Relaxed structures from a DFT study of tBuOH adsorbed on hydroxylated monoclinic ZrO2(-111), with 4.5 bridging OH per nm²

They can include metastable forms and reference structures, such as a clean host or a free molecule. Learned potentials proposed many of the starting structures, and made any amorphous part.

A slab (C4H22O79Zr36), relaxed in r2SCAN+rVV10 with the first 45 atoms held:
141
Lattice="11.9703 0 0 -4.9808 11.1149 0 0 0 31" pbc="T T F"
H 0.136 2.003 5.001
H 6.455 5.707 5.001
H 0.808 9.414 5
H 7.439 2.711 5.131
H 1.79 6.416 5.131
H -3.862 10.115 5.135
O -0.314 2.757 5.399
O 6.005 6.461 5.4
O 0.357 10.167 5.4
O 7.946 3.331 5.665
O 2.297 7.037 5.664
O -3.355 10.739 5.665
O 10.665 0.424 6.316
O 5.014 4.129 6.315
O -0.636 7.834 6.316
O 4.149 0.677 6.63
O 8.146 0.699 6.563
Zr 9.684 2.355 6.648
O -1.501 4.382 6.631
O 2.496 4.404 6.561
Zr 4.033 6.059 6.648
O -3.155 8.109 6.562
O 4.819 8.087 6.63
Zr -1.617 9.764 6.647
Zr 3.741 2.632 7.046
Zr -1.91 6.337 7.046
Zr 4.411 10.042 7.046
Zr 6.226 0.108 7.101
Zr 0.575 3.813 7.1
Zr 6.894 7.518 7.101
O 1.75 2.014 7.175
O 8.07 5.719 7.178
O 2.42 9.424 7.178
Zr 0.501 0.4 7.405
Zr 6.821 4.106 7.405
Zr 1.17 7.811 7.405
O 5.89 2.14 7.743
O 0.24 5.845 7.743
O 6.559 9.55 7.743
O -0.659 2.231 8.026
O 5.661 5.936 8.027
O 0.011 9.641 8.027
O 8.57 3.07 8.241
O 2.919 6.775 8.241
O -2.731 10.48 8.24
O 3.788 2.997 8.992
O -1.849 6.721 8.989
O 4.465 10.425 8.981
O 6.677 0.199 9.312
O 1.037 3.892 9.328
O 7.352 7.594 9.308
O 0.248 0.319 9.543
O 6.56 4.018 9.544
O 0.91 7.722 9.544
Zr 5.557 2.03 9.844
Zr 6.232 9.438 9.838
Zr -0.09 5.737 9.852
O 4.242 0.461 10.05
O -1.4 4.172 10.023
O 4.92 7.872 10.03
Zr -0.28 2.334 10.176
Zr 6.038 6.037 10.168
Zr 0.397 9.746 10.163
Zr 8.62 3.559 10.258
Zr 2.97 7.256 10.255
Zr -2.684 10.951 10.283
O 9.74 1.735 10.407
O 4.081 5.424 10.404
O -1.552 9.138 10.441
Zr 8.425 0.167 10.573
Zr 2.77 3.858 10.596
Zr -2.878 7.569 10.576
O 1.779 1.846 10.922
O 8.106 5.58 10.881
O 2.464 9.282 10.858
O 7.302 2 11.109
O 1.647 5.7 11.121
O -4.003 9.399 11.079
O 4.545 2.9 11.438
O -1.099 6.607 11.45
O 5.224 10.337 11.415
O -0.235 2.81 12.206
O 6.082 6.467 12.189
O 0.487 10.244 12.18
O 8.984 3.66 12.396
O 3.335 7.362 12.393
O -2.345 11.033 12.518
O 8.105 0.045 12.671
O 2.429 3.748 12.695
O -3.2 7.455 12.68
Zr 7.835 5.476 13.025
Zr 2.225 9.184 13.013
Zr 1.504 1.762 13.063
Zr 7.791 2.085 13.327
O 6.593 3.876 13.32
Zr 2.107 5.788 13.331
O 0.936 7.593 13.3
O 0.271 0.152 13.407
Zr 4.588 3.265 13.374
Zr -1.061 7 13.391
Zr -3.569 9.425 13.369
Zr 5.253 10.66 13.359
O 6.409 8.841 13.661
O 5.839 1.486 13.786
O 9.834 1.522 13.782
Zr -1.353 3.555 13.793
O 4.175 5.207 13.796
Zr 4.969 7.247 13.773
Zr -0.562 11.005 13.772
O 0.181 5.213 13.871
O -1.488 8.979 13.884
O 3.318 1.761 14.122
O -2.325 5.484 14.108
O 3.988 9.174 14.128
O 1.166 10 14.712
O 0.373 2.606 14.782
O 6.736 6.321 14.761
O 8.681 3.15 15.037
O 3.03 6.842 15.039
H 7.266 6.973 15.236
H 0.877 3.251 15.289
H 8.227 3.905 15.428
H 2.628 7.625 15.43
H 0.81 9.399 15.373
O -3.498 9.521 15.461
H -4.294 9.852 15.885
H -2.135 10.163 15.871
O -1.244 10.655 15.931
H 5.138 1.767 16.365
H 2.635 1.92 16.454
H 5.967 0.364 17.04
C 3.811 0.273 17.186
C 5.121 1.039 17.178
H 1.68 0.667 17.256
C 2.622 1.219 17.288
H 5.246 1.572 18.122
H 2.661 1.774 18.227
H -0.341 9.677 18.215
H -2.111 9.758 18.25
C -1.195 10.351 18.302
H -1.155 10.838 19.278

A slab (C4H22O79Zr36), relaxed in r2SCAN+rVV10 with the first 45 atoms held:
141
Lattice="11.9703 0 0 -4.9808 11.1149 0 0 0 31" pbc="T T F"
H 0.136 2.003 5.001
H 6.455 5.707 5.001
H 0.808 9.414 5
H 7.439 2.711 5.131
H 1.79 6.416 5.131
H -3.862 10.115 5.135
O -0.314 2.757 5.399
O 6.005 6.461 5.4
O 0.357 10.167 5.4
O 7.946 3.331 5.665
O 2.297 7.037 5.664
O -3.355 10.739 5.665
O 10.665 0.424 6.316
O 5.014 4.129 6.315
O -0.636 7.834 6.316
O 4.149 0.677 6.63
O 8.146 0.699 6.563
Zr 9.684 2.355 6.648
O -1.501 4.382 6.631
O 2.496 4.404 6.561
Zr 4.033 6.059 6.648
O -3.155 8.109 6.562
O 4.819 8.087 6.63
Zr -1.617 9.764 6.647
Zr 3.741 2.632 7.046
Zr -1.91 6.337 7.046
Zr 4.411 10.042 7.046
Zr 6.226 0.108 7.101
Zr 0.575 3.813 7.1
Zr 6.894 7.518 7.101
O 1.75 2.014 7.175
O 8.07 5.719 7.178
O 2.42 9.424 7.178
Zr 0.501 0.4 7.405
Zr 6.821 4.106 7.405
Zr 1.17 7.811 7.405
O 5.89 2.14 7.743
O 0.24 5.845 7.743
O 6.559 9.55 7.743
O -0.659 2.231 8.026
O 5.661 5.936 8.027
O 0.011 9.641 8.027
O 8.57 3.07 8.241
O 2.919 6.775 8.241
O -2.731 10.48 8.24
O 3.796 3.018 8.979
O -1.861 6.7 8.994
O 4.471 10.428 8.988
O 6.683 0.184 9.307
O 1.025 3.906 9.312
O 7.357 7.596 9.328
O 0.239 0.312 9.544
O 6.568 4.026 9.543
O 0.91 7.724 9.543
Zr 5.563 2.028 9.836
Zr -0.094 5.736 9.844
Zr 6.23 9.443 9.854
O 4.251 0.462 10.025
O 4.92 7.878 10.018
O -1.407 4.165 10.052
Zr -0.275 2.336 10.166
Zr 6.04 6.041 10.176
Zr 0.387 9.743 10.168
Zr 8.617 3.541 10.285
Zr 2.97 7.268 10.256
Zr -2.679 10.96 10.253
O 9.749 1.727 10.441
O 4.089 5.444 10.408
O -1.568 9.127 10.403
Zr 8.423 0.158 10.575
Zr 2.775 3.875 10.568
Zr -2.878 7.562 10.598
O 1.796 1.875 10.852
O 8.1 5.552 10.923
O 2.453 9.288 10.88
O 7.296 1.989 11.078
O 1.651 5.708 11.109
O -4 9.403 11.115
O 4.553 2.93 11.409
O -1.101 6.602 11.445
O 5.211 10.304 11.451
O -0.192 2.828 12.19
O 6.086 6.519 12.206
O 0.429 10.175 12.191
O 3.339 7.373 12.394
O -2.298 11.066 12.387
O 8.952 3.622 12.518
O 8.101 0.049 12.68
O 2.454 3.755 12.665
O -3.217 7.456 12.698
Zr 1.558 1.768 12.999
Zr 2.187 9.187 13.025
Zr 7.828 5.467 13.062
O 0.259 0.186 13.225
Zr 2.143 5.796 13.319
O 0.944 7.583 13.304
Zr -3.551 9.495 13.326
Zr 7.725 2.016 13.365
Zr 4.582 3.255 13.353
O 6.59 3.86 13.411
Zr -1.056 6.974 13.382
Zr 5.26 10.717 13.392
O 5.726 1.433 13.648
Zr -1.234 3.573 13.794
O 4.18 5.231 13.785
Zr 4.968 7.268 13.792
O -1.476 8.913 13.816
Zr -0.688 10.955 13.773
O 9.807 1.582 13.88
O 0.21 5.194 13.859
O 6.501 8.93 13.872
O 3.308 1.783 14.138
O -2.319 5.457 14.104
O 3.996 9.194 14.107
O 0.511 2.543 14.713
O 6.696 6.316 14.779
O 1.086 10.032 14.76
O 3.028 6.862 15.036
O -2.674 10.563 15.018
H 1.62 10.685 15.23
H 1.012 3.088 15.326
H 7.201 6.946 15.302
H 1.852 0.21 15.396
H 2.576 7.619 15.426
O 7.774 2.065 15.458
H 6.966 2.368 15.88
H 9.121 2.759 15.869
O 9.984 3.292 15.929
H -0.341 5.253 16.433
H 9.146 5.817 16.452
H 7.974 4.638 17.044
C 10.039 4 17.194
C 8.958 5.075 17.227
H 0.215 3.831 17.34
C -0.546 4.614 17.295
H 10.571 2.183 18.229
H 8.832 2.508 18.192
H -0.466 5.218 18.2
H 8.942 5.566 18.202
C 9.817 2.968 18.293
H 9.879 3.438 19.276

A slab (C4H22O79Zr36), relaxed in r2SCAN+rVV10 with the first 45 atoms held:
141
Lattice="11.9703 0 0 -4.9808 11.1149 0 0 0 31" pbc="T T F"
H 0.136 2.003 5.001
H 6.455 5.707 5.001
H 0.808 9.414 5
H 7.439 2.711 5.131
H 1.79 6.416 5.131
H -3.862 10.115 5.135
O -0.314 2.757 5.399
O 6.005 6.461 5.4
O 0.357 10.167 5.4
O 7.946 3.331 5.665
O 2.297 7.037 5.664
O -3.355 10.739 5.665
O 10.665 0.424 6.316
O 5.014 4.129 6.315
O -0.636 7.834 6.316
O 4.149 0.677 6.63
O 8.146 0.699 6.563
Zr 9.684 2.355 6.648
O -1.501 4.382 6.631
O 2.496 4.404 6.561
Zr 4.033 6.059 6.648
O -3.155 8.109 6.562
O 4.819 8.087 6.63
Zr -1.617 9.764 6.647
Zr 3.741 2.632 7.046
Zr -1.91 6.337 7.046
Zr 4.411 10.042 7.046
Zr 6.226 0.108 7.101
Zr 0.575 3.813 7.1
Zr 6.894 7.518 7.101
O 1.75 2.014 7.175
O 8.07 5.719 7.178
O 2.42 9.424 7.178
Zr 0.501 0.4 7.405
Zr 6.821 4.106 7.405
Zr 1.17 7.811 7.405
O 5.89 2.14 7.743
O 0.24 5.845 7.743
O 6.559 9.55 7.743
O -0.659 2.231 8.026
O 5.661 5.936 8.027
O 0.011 9.641 8.027
O 8.57 3.07 8.241
O 2.919 6.775 8.241
O -2.731 10.48 8.24
O 3.802 3.018 8.982
O -1.86 6.703 8.99
O 4.471 10.427 8.987
O 6.685 0.195 9.313
O 1.027 3.904 9.317
O 7.354 7.598 9.322
O 0.238 0.312 9.546
O 6.569 4.022 9.546
O 0.908 7.721 9.542
Zr 5.559 2.033 9.842
Zr -0.091 5.737 9.845
Zr 6.228 9.442 9.852
O 4.25 0.462 10.017
O 4.917 7.877 10.014
O -1.403 4.166 10.055
Zr -0.269 2.336 10.178
Zr 6.039 6.041 10.175
Zr 0.385 9.745 10.162
Zr 8.625 3.549 10.282
Zr 2.97 7.262 10.255
Zr -2.682 10.964 10.254
O 9.744 1.73 10.44
O 4.093 5.437 10.414
O -1.566 9.131 10.405
Zr 8.426 0.157 10.571
Zr 2.777 3.866 10.578
Zr -2.88 7.568 10.587
O 1.805 1.871 10.852
O 8.101 5.561 10.91
O 2.449 9.284 10.871
O 7.303 1.997 11.106
O 1.653 5.705 11.11
O -4.006 9.404 11.112
O 4.548 2.902 11.427
O -1.113 6.603 11.436
O 5.207 10.304 11.451
O -0.181 2.786 12.193
O 6.091 6.545 12.198
O 0.431 10.196 12.184
O 3.336 7.373 12.392
O -2.32 11.059 12.389
O 8.971 3.648 12.516
O 8.083 0.047 12.666
O 2.46 3.752 12.673
O -3.221 7.465 12.685
Zr 1.55 1.763 13.014
Zr 7.833 5.484 13.048
Zr 2.185 9.182 13.012
O 0.247 0.169 13.256
Zr 7.711 2.039 13.313
O 6.579 3.872 13.287
Zr 2.13 5.794 13.321
O 0.938 7.59 13.287
Zr -3.563 9.494 13.326
Zr 4.583 3.263 13.373
Zr -1.069 6.981 13.373
Zr 5.242 10.721 13.393
O 5.789 1.43 13.721
Zr -1.235 3.614 13.811
O 0.178 5.22 13.787
O 4.185 5.236 13.776
Zr 4.965 7.274 13.781
O -1.48 8.925 13.804
Zr -0.689 10.941 13.765
O 9.721 1.559 13.916
O 6.489 8.915 13.882
O 3.338 1.746 14.112
O -2.352 5.503 14.143
O 3.984 9.201 14.108
O 0.529 2.592 14.667
O 6.685 6.294 14.779
O 1.069 9.988 14.761
O 3.02 6.861 15.028
O -2.666 10.553 15.029
H 1.609 10.626 15.241
H 7.198 6.934 15.282
H 1.882 0.205 15.418
H 2.563 7.615 15.418
O 7.815 2.513 15.549
H 0.387 2.405 15.597
H 5.725 4.213 15.7
H 5.067 2.521 15.799
H 8.794 2.772 15.75
O 10.196 3.387 15.838
H -1.911 4.265 16.209
C 5.627 3.31 16.308
C 6.998 2.798 16.726
H 6.329 0.753 16.928
H 7.828 4.776 16.958
H 5.054 3.577 17.197
C 6.874 1.499 17.511
C 7.699 3.869 17.554
H 7.861 1.104 17.755
H 8.673 3.523 17.903
H 6.323 1.661 18.439
H 7.088 4.115 18.423
